Relaxed crystal structures

Sc5S7 (C2/m), relaxed in r2SCAN:
{"group": "C2/m", "cell": {"a": 12.055, "b": 3.578, "c": 11.074, "beta": 104.28}, "sites": [["Sc", "2a", 0, 0, 0], ["Sc", "4i", 0.1121, 0, 0.4224], ["Sc", "4i", 0.3001, 0, 0.1851], ["S", "2d", 0, 0.5, 0.5], ["S", "4i", 0.0402, 0, 0.7858], ["S", "4i", 0.2592, 0, 0.6453], ["S", "4i", 0.3418, 0, 0.9489]]}

Sc30NS42 (Pm), no spin, relaxed in r2SCAN:
{"group": "Pm", "cell": {"a": 12.1, "b": 10.859, "c": 11.068, "beta": 104.49}, "sites": [["N", "1a", 0.1426, 0, 0.2046], ["Sc", "1a", 0.0228, 0, 0.0483], ["Sc", "1a", 0.1214, 0, 0.3711], ["Sc", "1a", 0.8943, 0, 0.5825], ["Sc", "1a", 0.2926, 0, 0.1679], ["Sc", "1a", 0.7036, 0, 0.8212], ["S", "1a", 0.4972, 0, 0.5023], ["S", "1a", 0.037, 0, 0.7959], ["S", "1a", 0.9221, 0, 0.223], ["S", "1a", 0.2566, 0, 0.6351], ["S", "1a", 0.7326, 0, 0.3645], ["S", "1a", 0.3395, 0, 0.9371], ["S", "1a", 0.6501, 0, 0.0499], ["Sc", "2c", -0.0016, 0.3331, -0.0012], ["Sc", "2c", 0.1136, 0.3351, 0.424], ["Sc", "2c", 0.8864, 0.3308, 0.5756], ["Sc", "2c", 0.3028, 0.3336, 0.184], ["Sc", "2c", 0.6987, 0.3324, 0.8136], ["S", "2c", 0.5058, 0.3348, 0.5091], ["S", "2c", 0.0357, 0.3379, 0.7828], ["S", "2c", 0.9574, 0.3311, 0.2143], ["S", "2c", 0.2593, 0.3371, 0.6475], ["S", "2c", 0.7368, 0.3329, 0.3543], ["S", "2c", 0.3421, 0.3353, 0.9441], ["S", "2c", 0.6536, 0.3359, 0.0477], ["Sc", "2c", 0.4944, 0.1674, -0.0034], ["Sc", "2c", 0.6097, 0.1657, 0.4248], ["Sc", "2c", 0.3844, 0.1673, 0.5808], ["Sc", "2c", 0.7882, 0.1729, 0.1814], ["Sc", "2c", 0.1878, 0.1672, 0.8008], ["S", "2c", 0.007, 0.166, 0.5049], ["S", "2c", 0.5437, 0.1659, 0.7863], ["S", "2c", 0.4599, 0.1686, 0.2132], ["S", "2c", 0.7625, 0.1663, 0.6464], ["S", "2c", 0.252, 0.1922, 0.3646], ["S", "2c", 0.8425, 0.1668, 0.9542], ["S", "2c", 0.1623, 0.1823, 0.0335], ["Sc", "1b", 0.4968, 0.5, -0.0022], ["Sc", "1b", 0.6125, 0.5, 0.4245], ["Sc", "1b", 0.3877, 0.5, 0.5791], ["Sc", "1b", 0.801, 0.5, 0.1839], ["Sc", "1b", 0.1985, 0.5, 0.8141], ["S", "1b", -0.0041, 0.5, 0.4967], ["S", "1b", 0.5425, 0.5, 0.7858], ["S", "1b", 0.4596, 0.5, 0.2147], ["S", "1b", 0.7628, 0.5, 0.6443], ["S", "1b", 0.24, 0.5, 0.3564], ["S", "1b", 0.8406, 0.5, 0.9494], ["S", "1b", 0.1565, 0.5, 0.0507]]}

Sc10NS13 (Pm), no spin, relaxed in r2SCAN:
{"group": "Pm", "cell": {"a": 11.956, "b": 3.573, "c": 10.892, "beta": 104.98}, "sites": [["Sc", "1a", 0.995, 0, 0.015], ["Sc", "1a", 0.0799, 0, 0.3583], ["Sc", "1a", 0.8805, 0, 0.5615], ["Sc", "1a", 0.3013, 0, 0.172], ["Sc", "1a", 0.696, 0, 0.8077], ["S", "1a", 0.4844, 0, 0.4769], ["S", "1a", 0.0317, 0, 0.773], ["N", "1a", 0.952, 0, 0.1909], ["S", "1a", 0.2419, 0, 0.6207], ["S", "1a", 0.7317, 0, 0.3423], ["S", "1a", 0.3397, 0, 0.9318], ["S", "1a", 0.6594, 0, 0.0392], ["Sc", "1b", 0.5039, 0.5, -0.0154], ["Sc", "1b", 0.6084, 0.5, 0.4085], ["Sc", "1b", 0.3696, 0.5, 0.5583], ["Sc", "1b", 0.8454, 0.5, 0.1886], ["Sc", "1b", 0.1899, 0.5, 0.7959], ["S", "1b", -0.0227, 0.5, 0.4531], ["S", "1b", 0.534, 0.5, 0.7652], ["S", "1b", 0.4587, 0.5, 0.1974], ["S", "1b", 0.756, 0.5, 0.6342], ["S", "1b", 0.229, 0.5, 0.3297], ["S", "1b", 0.8432, 0.5, 0.9405], ["S", "1b", 0.1558, 0.5, 0.0338]]}

Sc10S13F (Pm), no spin, relaxed in r2SCAN:
{"group": "Pm", "cell": {"a": 12.221, "b": 3.585, "c": 10.749, "beta": 105.03}, "sites": [["Sc", "1a", 0.995, 0, 0.008], ["Sc", "1a", 0.0911, 0, 0.3927], ["Sc", "1a", 0.8723, 0, 0.564], ["Sc", "1a", 0.2934, 0, 0.1823], ["Sc", "1a", 0.6951, 0, 0.8223], ["S", "1a", 0.4756, 0, 0.4926], ["S", "1a", 0.0222, 0, 0.7772], ["F", "1a", 0.9951, 0, 0.2026], ["S", "1a", 0.2298, 0, 0.6288], ["S", "1a", 0.7139, 0, 0.3499], ["S", "1a", 0.3275, 0, 0.9373], ["S", "1a", 0.6411, 0, 0.05], ["Sc", "1b", 0.4826, 0.5, -0.0109], ["Sc", "1b", 0.593, 0.5, 0.4275], ["Sc", "1b", 0.3677, 0.5, 0.5738], ["Sc", "1b", 0.7644, 0.5, 0.1945], ["Sc", "1b", 0.1834, 0.5, 0.8071], ["S", "1b", -0.0429, 0.5, 0.4387], ["S", "1b", 0.5352, 0.5, 0.7784], ["S", "1b", 0.4481, 0.5, 0.2092], ["S", "1b", 0.7525, 0.5, 0.6477], ["S", "1b", 0.2268, 0.5, 0.3446], ["S", "1b", 0.8382, 0.5, 0.9743], ["S", "1b", 0.1497, 0.5, 0.0442]]}

Sc10OS13 (Pm), no spin, relaxed in r2SCAN:
{"group": "Pm", "cell": {"a": 11.938, "b": 3.566, "c": 10.826, "beta": 104.98}, "sites": [["Sc", "1a", 0.995, 0, 0.015], ["Sc", "1a", 0.0813, 0, 0.3668], ["Sc", "1a", 0.8815, 0, 0.5643], ["Sc", "1a", 0.2999, 0, 0.1756], ["Sc", "1a", 0.6972, 0, 0.8102], ["S", "1a", 0.484, 0, 0.4808], ["S", "1a", 0.0301, 0, 0.778], ["O", "1a", 0.9511, 0, 0.1951], ["S", "1a", 0.2362, 0, 0.6202], ["S", "1a", 0.7327, 0, 0.3419], ["S", "1a", 0.3391, 0, 0.9341], ["S", "1a", 0.6628, 0, 0.0459], ["Sc", "1b", 0.5019, 0.5, -0.0116], ["Sc", "1b", 0.6063, 0.5, 0.4127], ["Sc", "1b", 0.3707, 0.5, 0.5617], ["Sc", "1b", 0.8283, 0.5, 0.1929], ["Sc", "1b", 0.1907, 0.5, 0.7991], ["S", "1b", -0.0277, 0.5, 0.4501], ["S", "1b", 0.5343, 0.5, 0.7698], ["S", "1b", 0.4576, 0.5, 0.2013], ["S", "1b", 0.7556, 0.5, 0.6378], ["S", "1b", 0.2271, 0.5, 0.3325], ["S", "1b", 0.8425, 0.5, 0.9481], ["S", "1b", 0.1544, 0.5, 0.0385]]}

Sc5S7 (C2/m), relaxed in PBEsol:
{"group": "C2/m", "cell": {"a": 11.893, "b": 3.539, "c": 10.934, "beta": 104.26}, "sites": [["Sc", "2a", 0, 0, 0], ["Sc", "4i", 0.1131, 0, 0.4224], ["Sc", "4i", 0.3001, 0, 0.1868], ["S", "2d", 0, 0.5, 0.5], ["S", "4i", 0.0391, 0, 0.7851], ["S", "4i", 0.2588, 0, 0.6472], ["S", "4i", 0.3407, 0, 0.9496]]}
